Relaxed structures: Pnma La2TiO5(001) on P63/mmc InSe(0001)

2 cells of La2TiO5(001) on 6 of InSe(0001), with [010] along [11-20]; the film is strained by +2.7% and −4.9% in the plane and +1.1% along its normal. The learned potential PET-MAD placed the film on the substrate, for up to three pairs of terminations. DFT then relaxed up to 6 Å on each side of the interface, with the rest of the substrate held and the rest of the film rigid, and the same atoms of each slab alone.

The interface (36 In, 32 La, 80 O, 36 Se and 16 Ti atoms), relaxed in r2SCAN+rVV10:
200
Lattice="4.0256 0 0 0 20.9178 0 0 0 64" pbc="T T F"
Se 0.006 2.33 7.514
Se 2.019 5.816 7.514
Se 0.006 9.303 7.514
Se 2.019 12.789 7.514
Se 0.006 16.275 7.514
Se 2.019 19.762 7.514
In 2.019 1.17 8.783
In 0.006 4.656 8.783
In 2.019 8.142 8.783
In 0.006 11.629 8.783
In 2.019 15.115 8.783
In 0.006 18.601 8.783
In 2.013 1.162 11.581
In 0 4.648 11.581
In 2.013 8.135 11.581
In 0 11.621 11.581
In 2.013 15.107 11.581
In 0 18.594 11.581
Se 0 2.324 12.849
Se 2.013 5.811 12.849
Se 0 9.297 12.849
Se 2.013 12.783 12.849
Se 0 16.269 12.849
Se 2.013 19.756 12.849
Se 2.013 1.162 15.978
Se 0 4.648 15.978
Se 2.013 8.135 15.978
Se 0 11.621 15.978
Se 2.013 15.107 15.978
Se 0 18.594 15.978
In 0 2.324 17.245
In 2.013 5.811 17.245
In 0 9.297 17.245
In 2.013 12.783 17.245
In 0 16.269 17.245
In 2.013 19.756 17.245
In 0 2.324 20.036
In 2.013 5.811 20.036
In 0 9.297 20.036
In 2.013 12.783 20.036
In 0 16.269 20.036
In 2.013 19.756 20.036
Se 2.013 1.162 21.304
Se 0 4.648 21.304
Se 2.013 8.135 21.304
Se 0 11.621 21.304
Se 2.013 15.107 21.304
Se 0 18.594 21.304
Se 0 2.324 24.433
Se 2.013 5.811 24.433
Se 0 9.297 24.433
Se 2.013 12.783 24.433
Se 0 16.269 24.433
Se 2.013 19.756 24.433
In 2.01 1.169 25.697
In 0 4.651 25.712
In 2.014 8.132 25.686
In 0.002 11.626 25.706
In 2.013 15.11 25.712
In 4.024 18.589 25.677
In 3.98 18.527 28.45
In 1.98 1.229 28.479
In 4.012 4.636 28.509
In 2.051 8.084 28.471
In 0.027 11.678 28.498
In 2.019 15.099 28.512
Se 0.041 9.3 29.713
Se 1.964 19.753 29.663
Se 3.992 2.322 29.8
Se 2.005 5.802 29.782
Se 2.041 12.784 29.803
Se 0.001 16.263 29.787
La 2.827 0.094 32.695
O 0.812 1.222 32.74
La 2.688 10.549 32.658
O 0.677 11.682 32.706
O 2.726 9.223 34.233
O 2.779 19.678 34.26
O 2.808 1.699 34.44
O 2.703 12.148 34.409
Ti 0.801 2.053 34.505
Ti 0.691 12.51 34.474
O 0.78 3.792 34.791
O 0.707 14.249 34.758
La 2.768 5.165 35.662
La 2.744 15.617 35.656
O 0.756 6.311 35.892
O 0.73 16.757 35.892
O 0.783 1.176 36.119
O 0.701 11.644 36.099
La 2.721 10.158 36.328
La 2.787 20.61 36.355
O 0.71 9.1 37.174
O 0.771 19.55 37.187
Ti 0.67 7.344 37.434
Ti 0.808 17.794 37.434
O 2.77 6.971 37.456
O 2.741 17.424 37.455
O 2.764 3.96 37.616
O 2.746 14.414 37.611
La 0.75 2.537 38.146
La 0.734 12.99 38.142
O 2.747 11.611 38.449
O 2.762 1.157 38.452
O 0.742 6.896 39.242
O 0.742 17.355 39.242
La 2.755 5.436 39.549
La 2.755 15.894 39.549
O 0.743 4.104 39.999
O 0.743 14.563 39.999
Ti 2.756 0.8 40.303
O 0.741 1.2 40.269
Ti 2.756 11.259 40.303
O 0.741 11.659 40.269
O 2.755 9.61 40.865
O 2.755 20.069 40.865
La 0.741 8.248 41.33
La 0.741 18.707 41.33
O 2.755 6.949 41.495
O 2.755 17.408 41.495
O 2.754 1.721 41.937
O 2.754 12.18 41.937
La 0.742 3.02 42.102
La 0.742 13.479 42.102
O 2.755 4.381 42.57
O 2.755 14.84 42.57
Ti 2.759 6.029 43.131
Ti 2.759 16.488 43.131
O 0.742 6.429 43.167
O 0.742 16.888 43.167
O 0.745 9.327 43.432
O 0.745 19.786 43.432
La 2.755 0.204 43.879
La 2.755 10.663 43.879
O 0.742 1.661 44.185
O 0.742 12.12 44.185
O 2.755 6.312 44.993
O 2.755 16.77 44.993
La 0.743 7.771 45.298
La 0.743 18.23 45.298
O 2.755 9.106 45.745
O 2.755 19.564 45.745
O 2.755 1.55 46.011
Ti 0.741 1.952 46.045
O 2.755 12.009 46.011
Ti 0.741 12.411 46.045
O 0.743 3.607 46.588
O 0.743 14.066 46.588
La 2.756 4.962 47.084
La 2.756 15.421 47.084
O 0.743 6.263 47.248
O 0.743 16.722 47.248
O 0.742 1.04 47.688
O 0.742 11.499 47.688
La 2.755 10.194 47.848
La 2.755 20.653 47.848
O 0.742 8.835 48.331
O 0.742 19.294 48.331
O 2.756 6.781 48.917
Ti 0.739 7.183 48.885
O 2.756 17.24 48.917
Ti 0.739 17.642 48.885
O 2.753 3.88 49.19
O 2.753 14.339 49.19
La 0.742 2.541 49.64
La 0.742 13 49.64
O 2.755 1.084 49.944
O 2.755 11.543 49.944
O 0.743 6.803 50.729
O 0.743 17.262 50.729
La 2.755 5.431 51.053
La 2.755 15.89 51.053
O 0.742 3.982 51.588
O 0.742 14.441 51.588
Ti 2.767 0.635 51.738
O 0.739 0.99 51.726
Ti 2.767 11.094 51.738
O 0.739 11.449 51.726
O 2.756 9.334 51.935
O 2.756 19.793 51.935
La 0.742 8.33 52.826
La 0.742 18.789 52.826
O 2.759 6.829 53.053
O 2.759 17.288 53.053
O 2.754 1.654 53.281
O 2.754 12.113 53.281
La 0.742 2.781 53.557
La 0.742 13.24 53.557
O 2.756 4.231 54.312
O 2.756 14.69 54.312
Ti 2.749 5.948 54.655
Ti 2.749 16.407 54.655
O 0.749 6.307 54.753
O 0.749 16.766 54.753
O 0.725 9.22 54.93
O 0.725 19.679 54.93
O 2.761 6.809 56.426
O 2.761 17.268 56.426
La 0.748 7.864 56.501
La 0.748 18.322 56.501

The strained slab of Pnma La2TiO5(001) alone (32 La, 80 O and 16 Ti atoms), relaxed in r2SCAN+rVV10:
128
Lattice="4.0256 0 0 0 20.9178 0 0 0 38.4" pbc="T T F"
La 2.735 0.118 7.28
O 0.725 1.22 7.333
La 2.755 10.577 7.28
O 0.744 11.679 7.332
O 2.75 9.232 8.835
O 2.736 19.691 8.835
O 2.748 1.688 9.029
O 2.765 12.146 9.028
Ti 0.695 2.042 9.106
Ti 0.725 12.501 9.105
O 0.723 3.776 9.415
O 0.74 14.235 9.413
La 2.743 5.151 10.272
La 2.75 15.609 10.271
O 0.727 6.3 10.493
O 0.741 16.757 10.493
O 0.728 1.159 10.714
O 0.748 11.618 10.714
La 2.762 10.132 10.94
La 2.733 20.591 10.941
O 0.75 9.082 11.785
O 0.718 19.541 11.785
Ti 0.791 7.327 12.039
Ti 0.676 17.785 12.039
O 2.734 6.957 12.06
O 2.76 17.416 12.06
O 2.744 3.946 12.224
O 2.75 14.405 12.224
La 0.732 2.52 12.749
La 0.738 12.979 12.749
O 2.744 1.141 13.055
O 2.75 11.6 13.055
O 0.734 6.884 13.846
O 0.734 17.343 13.846
La 2.747 5.423 14.154
La 2.747 15.882 14.154
O 0.735 4.092 14.604
O 0.735 14.551 14.604
Ti 2.749 0.788 14.908
O 0.734 1.188 14.874
Ti 2.749 11.247 14.908
O 0.734 11.647 14.874
O 2.747 9.598 15.47
O 2.747 20.057 15.47
La 0.733 8.236 15.935
La 0.733 18.695 15.935
O 2.747 6.937 16.1
O 2.747 17.396 16.1
O 2.747 1.709 16.541
O 2.747 12.168 16.541
La 0.734 3.008 16.707
La 0.734 13.467 16.707
O 2.747 4.369 17.174
O 2.747 14.828 17.174
Ti 2.751 6.017 17.736
Ti 2.751 16.476 17.736
O 0.734 6.417 17.772
O 0.734 16.876 17.772
O 0.737 9.315 18.037
O 0.737 19.774 18.037
La 2.748 0.192 18.484
La 2.748 10.651 18.484
O 0.734 1.649 18.79
O 0.734 12.108 18.79
O 2.747 6.3 19.598
O 2.747 16.758 19.598
La 0.735 7.759 19.903
La 0.735 18.218 19.903
O 2.747 9.094 20.349
O 2.747 19.552 20.349
O 2.748 1.538 20.615
Ti 0.733 1.94 20.649
O 2.748 11.996 20.615
Ti 0.733 12.399 20.649
O 0.735 3.595 21.193
O 0.735 14.054 21.193
La 2.749 4.95 21.689
La 2.749 15.409 21.689
O 0.735 6.251 21.853
O 0.735 16.71 21.853
O 0.734 1.028 22.293
O 0.734 11.487 22.293
La 2.748 10.182 22.453
La 2.748 20.641 22.453
O 0.735 8.823 22.936
O 0.735 19.282 22.936
O 2.748 6.769 23.522
Ti 0.732 7.171 23.489
O 2.748 17.228 23.522
Ti 0.732 17.63 23.489
O 2.745 3.868 23.795
O 2.745 14.327 23.795
La 0.734 2.529 24.245
La 0.734 12.988 24.245
O 2.747 1.071 24.549
O 2.747 11.53 24.549
O 0.735 6.791 25.333
O 0.735 17.25 25.333
La 2.747 5.419 25.658
La 2.747 15.878 25.658
O 0.734 3.97 26.193
O 0.734 14.429 26.193
Ti 2.759 0.623 26.343
O 0.732 0.978 26.33
Ti 2.759 11.082 26.343
O 0.732 11.437 26.33
O 2.748 9.322 26.54
O 2.748 19.781 26.54
La 0.734 8.318 27.43
La 0.734 18.777 27.43
O 2.752 6.817 27.658
O 2.752 17.276 27.658
O 2.746 1.642 27.886
O 2.746 12.101 27.886
La 0.734 2.769 28.161
La 0.734 13.228 28.161
O 2.748 4.219 28.916
O 2.748 14.678 28.916
Ti 2.741 5.936 29.259
Ti 2.741 16.395 29.259
O 0.741 6.295 29.358
O 0.741 16.753 29.358
O 0.717 9.208 29.535
O 0.717 19.667 29.535
O 2.754 6.797 31.031
O 2.754 17.256 31.031
La 0.741 7.851 31.106
La 0.741 18.31 31.106

The interface (36 In, 32 La, 80 O, 36 Se and 16 Ti atoms), relaxed in r2SCAN+rVV10:
200
Lattice="4.0256 0 0 0 20.9178 0 0 0 60.48" pbc="T T F"
Se 0.006 2.33 6.898
Se 2.019 5.816 6.898
Se 0.006 9.303 6.898
Se 2.019 12.789 6.898
Se 0.006 16.275 6.898
Se 2.019 19.762 6.898
In 2.019 1.17 8.167
In 0.006 4.656 8.167
In 2.019 8.142 8.167
In 0.006 11.629 8.167
In 2.019 15.115 8.167
In 0.006 18.601 8.167
In 2.013 1.162 10.965
In 0 4.648 10.965
In 2.013 8.135 10.965
In 0 11.621 10.965
In 2.013 15.107 10.965
In 0 18.594 10.965
Se 0 2.324 12.233
Se 2.013 5.811 12.233
Se 0 9.297 12.233
Se 2.013 12.783 12.233
Se 0 16.269 12.233
Se 2.013 19.756 12.233
Se 2.013 1.162 15.362
Se 0 4.648 15.362
Se 2.013 8.135 15.362
Se 0 11.621 15.362
Se 2.013 15.107 15.362
Se 0 18.594 15.362
In 0 2.324 16.629
In 2.013 5.811 16.629
In 0 9.297 16.629
In 2.013 12.783 16.629
In 0 16.269 16.629
In 2.013 19.756 16.629
In 0 2.324 19.42
In 2.013 5.811 19.42
In 0 9.297 19.42
In 2.013 12.783 19.42
In 0 16.269 19.42
In 2.013 19.756 19.42
Se 2.013 1.162 20.688
Se 0 4.648 20.688
Se 2.013 8.135 20.688
Se 0 11.621 20.688
Se 2.013 15.107 20.688
Se 0 18.594 20.688
Se 0 2.324 23.817
Se 2.013 5.811 23.817
Se 0 9.297 23.817
Se 2.013 12.783 23.817
Se 0 16.269 23.817
Se 2.013 19.756 23.817
In 0 4.641 25.044
In 2.012 15.095 25.03
In 2.012 1.162 25.088
In 2.013 8.148 25.091
In 0 11.626 25.114
In 0 18.615 25.124
In 4.015 4.548 27.788
In 2.022 14.997 27.784
In 2.004 1.144 27.883
In 2.009 8.235 27.887
In 4.018 11.56 27.937
In 0 18.678 27.945
Se 2.004 5.792 28.921
Se 0.008 16.229 28.994
Se 4.013 2.32 29.165
Se 2.006 12.76 29.206
Se 2.013 19.783 29.248
Se 4.022 9.281 29.254
O 0.072 18.144 31.571
O 0.065 7.443 31.741
La 2.091 16.754 31.788
La 2.068 6.111 32.086
O 3.994 12.3 32.055
O 0.163 1.268 32.224
O 0.07 4.705 32.321
Ti 2.16 12.016 32.276
O 0.07 15.459 32.394
O 2.076 10.303 32.534
Ti 2.006 1.281 32.609
La 0.064 9.047 33.351
O 2.098 20.728 33.532
La 0.081 19.314 33.567
O 2.099 17.96 33.763
O 2.071 7.838 33.873
O 2.041 12.721 33.931
O 2.086 2.412 33.969
La 0.034 14.19 34.218
La 0.08 3.82 34.336
O 2.097 5.123 34.586
O 2.039 15.298 35.056
Ti 2.222 6.751 35.359
O 0.05 6.963 35.421
Ti 1.958 17.036 35.411
O 0.095 17.448 35.416
O 0.06 10.032 35.618
O 0.077 20.476 35.73
La 2.09 0.874 36.084
La 2.074 11.388 36.117
O 0.072 2.387 36.392
O 0.063 12.817 36.401
O 2.083 7.037 37.201
O 2.083 17.495 37.201
La 0.07 8.497 37.508
La 0.07 18.956 37.508
O 2.084 9.828 37.958
O 2.084 20.287 37.958
O 2.082 2.273 38.229
O 2.082 12.732 38.229
Ti 0.071 2.674 38.263
Ti 0.071 13.133 38.263
O 0.07 4.322 38.824
O 0.07 14.781 38.824
La 2.082 5.684 39.289
La 2.082 16.143 39.289
O 0.07 6.984 39.455
O 0.07 17.442 39.455
O 0.069 1.752 39.896
O 0.069 12.211 39.896
La 2.082 0.453 40.061
La 2.082 10.912 40.061
O 0.07 9.552 40.529
O 0.07 20.011 40.529
O 2.083 7.503 41.127
Ti 0.073 7.904 41.09
O 2.083 17.962 41.127
Ti 0.073 18.362 41.09
O 2.086 4.606 41.391
O 2.086 15.065 41.391
La 0.07 3.269 41.839
La 0.07 13.728 41.839
O 2.083 1.812 42.145
O 2.083 12.271 42.145
O 0.07 7.621 42.952
O 0.07 18.08 42.952
La 2.084 6.161 43.257
La 2.084 16.62 43.257
O 0.07 4.827 43.704
O 0.07 15.286 43.704
Ti 2.082 1.521 44.004
O 0.07 1.924 43.97
Ti 2.082 11.98 44.004
O 0.07 12.383 43.97
O 2.083 10.325 44.548
O 2.083 20.784 44.548
La 0.071 8.97 45.043
La 0.071 19.429 45.043
O 2.084 7.669 45.208
O 2.084 18.128 45.208
O 2.083 2.433 45.647
O 2.083 12.892 45.647
La 0.07 3.738 45.807
La 0.07 14.197 45.807
O 2.083 5.097 46.29
O 2.083 15.556 46.29
Ti 2.08 6.749 46.844
Ti 2.08 17.208 46.844
O 0.071 7.152 46.877
O 0.071 17.61 46.877
O 0.068 10.053 47.149
O 0.068 20.512 47.149
La 2.083 0.933 47.599
La 2.083 11.392 47.599
O 0.07 2.39 47.903
O 0.07 12.849 47.903
O 2.088 7.106 48.696
O 2.088 17.565 48.696
La 0.077 8.544 49.018
La 0.077 19.003 49.018
O 2.085 9.909 49.423
O 2.085 20.368 49.423
O 2.056 2.428 49.697
Ti 0.184 2.822 49.686
O 2.056 12.887 49.697
Ti 0.184 13.281 49.686
O 0.104 4.563 49.907
O 0.104 15.022 49.907
La 2.111 5.596 50.802
La 2.111 16.055 50.802
O 0.083 7.02 51.142
O 0.083 17.479 51.142
O 0.054 1.981 51.393
O 0.054 12.44 51.393
La 2.078 0.61 51.58
La 2.078 11.069 51.58
O 0.069 9.637 51.71
O 0.069 20.096 51.71
Ti 3.997 8.106 52.531
Ti 3.997 18.565 52.531
O 2.197 4.532 52.73
O 2.197 14.991 52.73
O 2.179 8.02 52.913
O 2.179 18.479 52.913
La 4.008 3.14 53.386
La 4.008 13.599 53.386
O 2.124 1.847 53.567
O 2.124 12.306 53.567

The strained slab of Pnma La2TiO5(001) alone (32 La, 80 O and 16 Ti atoms), relaxed in r2SCAN+rVV10:
128
Lattice="4.0256 0 0 0 20.9178 0 0 0 35.84" pbc="T T F"
O 0.055 7.567 6.932
O 0.055 18.026 6.932
La 2.056 6.259 7.128
La 2.056 16.718 7.128
O 0.153 1.395 7.516
O 0.153 11.854 7.516
O 0.07 4.897 7.729
O 0.07 15.356 7.729
Ti 1.986 1.314 7.913
Ti 1.986 11.773 7.913
O 2.07 10.256 8.763
O 2.07 20.715 8.763
La 0.056 8.821 8.906
La 0.056 19.28 8.906
O 2.059 7.471 9.103
O 2.059 17.93 9.103
O 2.082 2.407 9.302
O 2.082 12.866 9.302
La 0.078 3.821 9.677
La 0.078 14.28 9.677
O 2.097 4.856 10.519
O 2.097 15.315 10.519
Ti 2.17 6.598 10.785
O 0.037 6.966 10.766
Ti 2.17 17.057 10.785
O 0.037 17.425 10.766
O 0.059 9.985 11.057
O 0.059 20.444 11.057
La 2.075 0.894 11.445
La 2.075 11.352 11.445
O 0.06 2.344 11.757
O 0.06 12.803 11.757
O 2.07 7.042 12.567
O 2.07 17.5 12.567
La 0.056 8.502 12.875
La 0.056 18.961 12.875
O 2.07 9.833 13.325
O 2.07 20.292 13.325
O 2.069 2.279 13.595
Ti 0.058 2.679 13.629
O 2.069 12.737 13.595
Ti 0.058 13.138 13.629
O 0.056 4.327 14.191
O 0.056 14.786 14.191
La 2.068 5.689 14.656
La 2.068 16.148 14.656
O 0.056 6.989 14.821
O 0.056 17.447 14.821
O 0.056 1.758 15.262
O 0.056 12.216 15.262
La 2.069 0.458 15.428
La 2.069 10.917 15.428
O 0.057 9.557 15.895
O 0.057 20.015 15.895
O 2.069 7.508 16.493
Ti 0.06 7.909 16.457
O 2.069 17.967 16.493
Ti 0.06 18.367 16.457
O 2.072 4.611 16.758
O 2.072 15.07 16.758
La 0.057 3.274 17.205
La 0.057 13.733 17.205
O 2.069 1.817 17.511
O 2.069 12.276 17.511
O 0.057 7.626 18.319
O 0.057 18.085 18.319
La 2.07 6.166 18.623
La 2.07 16.625 18.623
O 0.057 4.832 19.07
O 0.057 15.291 19.07
O 0.057 1.929 19.336
O 0.057 12.388 19.336
Ti 2.068 1.526 19.37
Ti 2.068 11.985 19.37
O 2.07 10.33 19.914
O 2.07 20.789 19.914
La 0.058 8.976 20.41
La 0.058 19.434 20.41
O 2.07 7.674 20.574
O 2.07 18.133 20.574
O 2.07 2.438 21.014
O 2.07 12.897 21.014
La 0.057 3.743 21.174
La 0.057 14.202 21.174
O 2.07 5.102 21.657
O 2.07 15.561 21.657
Ti 2.067 6.754 22.21
O 0.057 7.157 22.243
Ti 2.067 17.213 22.21
O 0.057 17.616 22.243
O 0.054 10.058 22.516
O 0.054 20.517 22.516
La 2.069 0.938 22.965
La 2.069 11.397 22.965
O 0.056 2.395 23.27
O 0.056 12.854 23.27
O 2.075 7.111 24.063
O 2.075 17.57 24.063
La 0.063 8.549 24.384
La 0.063 19.008 24.384
O 2.072 9.914 24.789
O 2.072 20.373 24.789
O 2.043 2.433 25.064
Ti 0.171 2.827 25.053
O 2.043 12.892 25.064
Ti 0.171 13.286 25.053
O 0.09 4.568 25.273
O 0.09 15.027 25.273
La 2.098 5.601 26.169
La 2.098 16.06 26.169
O 0.07 7.025 26.509
O 0.07 17.484 26.509
O 0.04 1.986 26.76
O 0.04 12.445 26.76
La 2.064 0.615 26.947
La 2.064 11.074 26.947
O 0.056 9.642 27.076
O 0.056 20.101 27.076
Ti 3.983 8.111 27.897
Ti 3.983 18.57 27.897
O 2.183 4.537 28.096
O 2.183 14.996 28.096
O 2.166 8.025 28.279
O 2.166 18.484 28.279
La 3.995 3.145 28.753
La 3.995 13.604 28.753
O 2.11 1.852 28.933
O 2.11 12.311 28.933

The interface (36 In, 32 La, 80 O, 36 Se and 16 Ti atoms), relaxed in r2SCAN+rVV10:
200
Lattice="4.0256 0 0 0 20.9178 0 0 0 64" pbc="T T F"
Se 0.006 2.33 7.464
Se 2.019 5.816 7.464
Se 0.006 9.303 7.464
Se 2.019 12.789 7.464
Se 0.006 16.275 7.464
Se 2.019 19.762 7.464
In 2.019 1.17 8.734
In 0.006 4.656 8.734
In 2.019 8.142 8.734
In 0.006 11.629 8.734
In 2.019 15.115 8.734
In 0.006 18.601 8.734
In 2.013 1.162 11.531
In 0 4.648 11.531
In 2.013 8.135 11.531
In 0 11.621 11.531
In 2.013 15.107 11.531
In 0 18.594 11.531
Se 0 2.324 12.799
Se 2.013 5.811 12.799
Se 0 9.297 12.799
Se 2.013 12.783 12.799
Se 0 16.269 12.799
Se 2.013 19.756 12.799
Se 2.013 1.162 15.928
Se 0 4.648 15.928
Se 2.013 8.135 15.928
Se 0 11.621 15.928
Se 2.013 15.107 15.928
Se 0 18.594 15.928
In 0 2.324 17.196
In 2.013 5.811 17.196
In 0 9.297 17.196
In 2.013 12.783 17.196
In 0 16.269 17.196
In 2.013 19.756 17.196
In 0 2.324 19.987
In 2.013 5.811 19.987
In 0 9.297 19.987
In 2.013 12.783 19.987
In 0 16.269 19.987
In 2.013 19.756 19.987
Se 2.013 1.162 21.254
Se 0 4.648 21.254
Se 2.013 8.135 21.254
Se 0 11.621 21.254
Se 2.013 15.107 21.254
Se 0 18.594 21.254
Se 0 2.324 24.383
Se 2.013 5.811 24.383
Se 0 9.297 24.383
Se 2.013 12.783 24.383
Se 0 16.269 24.383
Se 2.013 19.756 24.383
In 0 4.643 25.631
In 0 11.62 25.643
In 2.013 15.115 25.625
In 2.012 1.162 25.677
In 2.013 8.135 25.662
In 0 18.597 25.656
In 4.024 4.586 28.411
In 0 11.594 28.427
In 2.014 15.109 28.387
In 2.014 1.175 28.485
In 2.014 8.144 28.466
In 0 18.637 28.453
Se 2.011 5.777 29.706
Se 0.001 9.295 29.744
Se 2.013 12.799 29.674
Se 0.001 16.262 29.67
Se 2.013 19.759 29.743
Se 0 2.313 29.751
O 1.964 2.642 32.458
La 3.981 14.07 32.483
La 3.974 4.196 32.65
O 1.945 12.395 32.699
O 1.965 14.933 33.271
O 1.955 4.866 33.756
Ti 1.961 2.35 34.313
O 3.974 2.758 34.387
Ti 1.962 12.655 34.508
O 3.968 13.085 34.527
O 1.962 0.626 34.75
O 1.96 11.079 35.343
La 3.973 20.182 35.526
La 3.972 9.603 35.618
O 1.958 8.359 35.702
O 1.961 18.968 35.702
O 1.963 3.119 36.088
O 1.954 13.709 36.137
La 3.978 4.497 36.273
La 3.966 14.966 36.315
O 1.953 16.232 36.915
O 1.966 5.65 37.06
Ti 1.977 7.4 37.302
O 3.969 7.799 37.323
Ti 1.944 17.959 37.266
O 3.975 18.349 37.309
O 3.973 0.378 37.517
O 3.972 10.774 37.58
La 1.96 1.746 38.011
La 1.958 12.155 37.965
O 3.973 3.203 38.301
O 3.97 13.651 38.294
O 1.959 7.837 39.12
O 1.959 18.296 39.12
La 3.971 9.297 39.428
La 3.971 19.756 39.428
O 1.96 0.17 39.878
O 1.96 10.629 39.878
O 1.958 3.074 40.148
O 1.958 13.533 40.148
Ti 3.973 3.474 40.182
Ti 3.973 13.933 40.182
O 3.971 5.123 40.744
O 3.971 15.582 40.744
La 1.958 6.485 41.209
La 1.958 16.944 41.209
O 3.971 7.784 41.374
O 3.971 18.243 41.374
O 3.971 2.553 41.815
O 3.971 13.012 41.815
La 1.958 1.254 41.98
La 1.958 11.713 41.98
O 3.972 10.352 42.448
O 3.972 20.811 42.448
O 1.959 8.304 43.046
Ti 3.975 8.704 43.01
O 1.959 18.763 43.046
Ti 3.975 19.163 43.01
O 1.962 5.406 43.311
O 1.962 15.865 43.311
La 3.972 4.07 43.758
La 3.972 14.529 43.758
O 1.959 2.613 44.064
O 1.959 13.072 44.064
O 3.972 8.421 44.872
O 3.972 18.88 44.872
La 1.96 6.962 45.176
La 1.96 17.421 45.176
O 3.972 5.628 45.623
O 3.972 16.086 45.623
Ti 1.958 2.322 45.923
O 3.972 2.725 45.889
Ti 1.958 12.781 45.923
O 3.972 13.183 45.889
O 1.959 0.667 46.467
O 1.959 11.126 46.467
La 3.973 9.771 46.963
La 3.973 20.23 46.963
O 1.96 8.47 47.127
O 1.96 18.929 47.127
O 1.959 3.234 47.566
O 1.959 13.693 47.566
La 3.972 4.539 47.727
La 3.972 14.998 47.727
O 1.959 5.898 48.21
O 1.959 16.357 48.21
Ti 1.956 7.55 48.763
O 3.972 7.952 48.796
Ti 1.956 18.009 48.763
O 3.972 18.411 48.796
O 3.97 0.394 49.069
O 3.97 10.853 49.069
La 1.959 1.733 49.518
La 1.959 12.192 49.518
O 3.972 3.191 49.823
O 3.972 13.649 49.823
O 1.959 7.863 50.644
O 1.959 18.322 50.644
La 3.972 9.347 51.001
La 3.972 19.805 51.001
O 1.959 0.273 51.395
O 1.959 10.732 51.395
O 1.956 3.169 51.614
Ti 3.986 3.583 51.646
O 1.956 13.627 51.614
Ti 3.986 14.042 51.646
O 3.975 5.321 51.842
O 3.975 15.779 51.842
La 1.962 6.521 52.608
La 1.962 16.98 52.608
O 3.974 7.763 52.803
O 3.974 18.222 52.803
O 3.971 2.663 53.261
O 3.971 13.122 53.261
La 1.96 1.417 53.387
La 1.96 11.876 53.387
O 3.971 10.382 53.613
O 3.971 20.841 53.613
O 1.959 8.283 54.46
Ti 3.972 8.813 54.46
O 1.959 18.742 54.46
Ti 3.972 19.272 54.46
O 3.951 6.449 56.002
O 3.951 16.908 56.002
O 3.975 9.069 56.241
O 3.975 19.527 56.241
La 1.96 7.395 56.567
La 1.96 17.854 56.567

The strained slab of Pnma La2TiO5(001) alone (32 La, 80 O and 16 Ti atoms), relaxed in r2SCAN+rVV10:
128
Lattice="4.0256 0 0 0 20.9178 0 0 0 38.4" pbc="T T F"
O 1.948 2.475 7.226
O 1.951 12.925 7.227
La 3.974 4.039 7.274
La 3.962 14.496 7.27
O 1.963 4.848 8.234
O 1.947 15.305 8.224
Ti 1.956 2.361 9.075
O 3.966 2.783 9.134
Ti 1.949 12.819 9.074
O 3.963 13.244 9.133
O 1.954 0.685 9.678
O 1.951 11.144 9.684
La 3.964 9.715 10.235
La 3.965 20.175 10.235
O 1.952 8.487 10.366
O 1.953 18.947 10.365
O 1.951 3.255 10.784
O 1.95 13.716 10.784
La 3.963 4.584 10.959
La 3.963 15.042 10.961
O 1.95 5.77 11.677
O 1.95 16.23 11.676
Ti 1.947 7.512 11.951
O 3.966 7.906 11.979
Ti 1.948 17.972 11.95
O 3.966 18.366 11.979
O 3.965 0.41 12.208
O 3.965 10.869 12.208
La 1.952 1.792 12.649
La 1.952 12.25 12.648
O 3.964 3.263 12.961
O 3.964 13.721 12.961
O 1.952 7.908 13.783
O 1.952 18.367 13.783
La 3.964 9.368 14.09
La 3.964 19.827 14.09
O 1.953 0.24 14.54
O 1.953 10.699 14.54
O 1.951 3.145 14.811
Ti 3.966 3.545 14.845
O 1.951 13.604 14.811
Ti 3.966 14.004 14.845
O 3.965 5.193 15.406
O 3.965 15.652 15.406
La 1.951 6.556 15.871
La 1.951 17.015 15.871
O 3.964 7.855 16.037
O 3.964 18.314 16.037
O 3.964 2.624 16.478
O 3.964 13.082 16.478
La 1.951 1.324 16.643
La 1.951 11.783 16.643
O 3.965 10.423 17.111
O 3.965 20.882 17.111
O 1.952 8.375 17.709
Ti 3.968 8.775 17.672
O 1.952 18.834 17.709
Ti 3.968 19.233 17.672
O 1.955 5.477 17.973
O 1.955 15.936 17.973
La 3.965 4.14 18.421
La 3.965 14.599 18.421
O 1.952 2.683 18.727
O 1.952 13.142 18.727
O 3.965 8.492 19.534
O 3.965 18.951 19.534
La 1.953 7.033 19.839
La 1.953 17.491 19.839
O 3.965 5.698 20.286
O 3.965 16.157 20.286
Ti 1.951 2.392 20.586
O 3.965 2.795 20.552
Ti 1.951 12.851 20.586
O 3.965 13.254 20.552
O 1.952 0.738 21.13
O 1.952 11.197 21.13
La 3.966 9.842 21.625
La 3.966 20.3 21.625
O 1.953 8.54 21.79
O 1.953 18.999 21.79
O 1.952 3.304 22.229
O 1.952 13.763 22.229
La 3.965 4.61 22.389
La 3.965 15.068 22.389
O 1.952 5.968 22.872
O 1.952 16.427 22.872
Ti 1.949 7.62 23.426
Ti 1.949 18.079 23.426
O 3.965 8.023 23.459
O 3.965 18.482 23.459
O 3.962 0.465 23.731
O 3.962 10.924 23.731
La 1.952 1.804 24.181
La 1.952 12.263 24.181
O 3.965 3.261 24.485
O 3.965 13.72 24.485
O 1.952 7.933 25.306
O 1.952 18.392 25.306
La 3.965 9.417 25.664
La 3.965 19.876 25.664
O 1.952 0.344 26.057
O 1.952 10.803 26.057
O 1.949 3.239 26.276
Ti 3.979 3.654 26.308
O 1.949 13.698 26.276
Ti 3.979 14.113 26.308
O 3.968 5.391 26.505
O 3.968 15.85 26.505
La 1.955 6.591 27.27
La 1.955 17.05 27.27
O 3.967 7.834 27.466
O 3.967 18.293 27.466
O 3.964 2.733 27.923
O 3.964 13.192 27.923
La 1.953 1.488 28.049
La 1.953 11.947 28.049
O 3.964 10.452 28.275
O 3.964 20.911 28.275
O 1.952 8.354 29.123
Ti 3.965 8.884 29.122
O 1.952 18.812 29.123
Ti 3.965 19.343 29.122
O 3.944 6.52 30.665
O 3.944 16.979 30.665
O 3.968 9.139 30.903
O 3.968 19.598 30.903
La 1.953 7.465 31.229
La 1.953 17.924 31.229
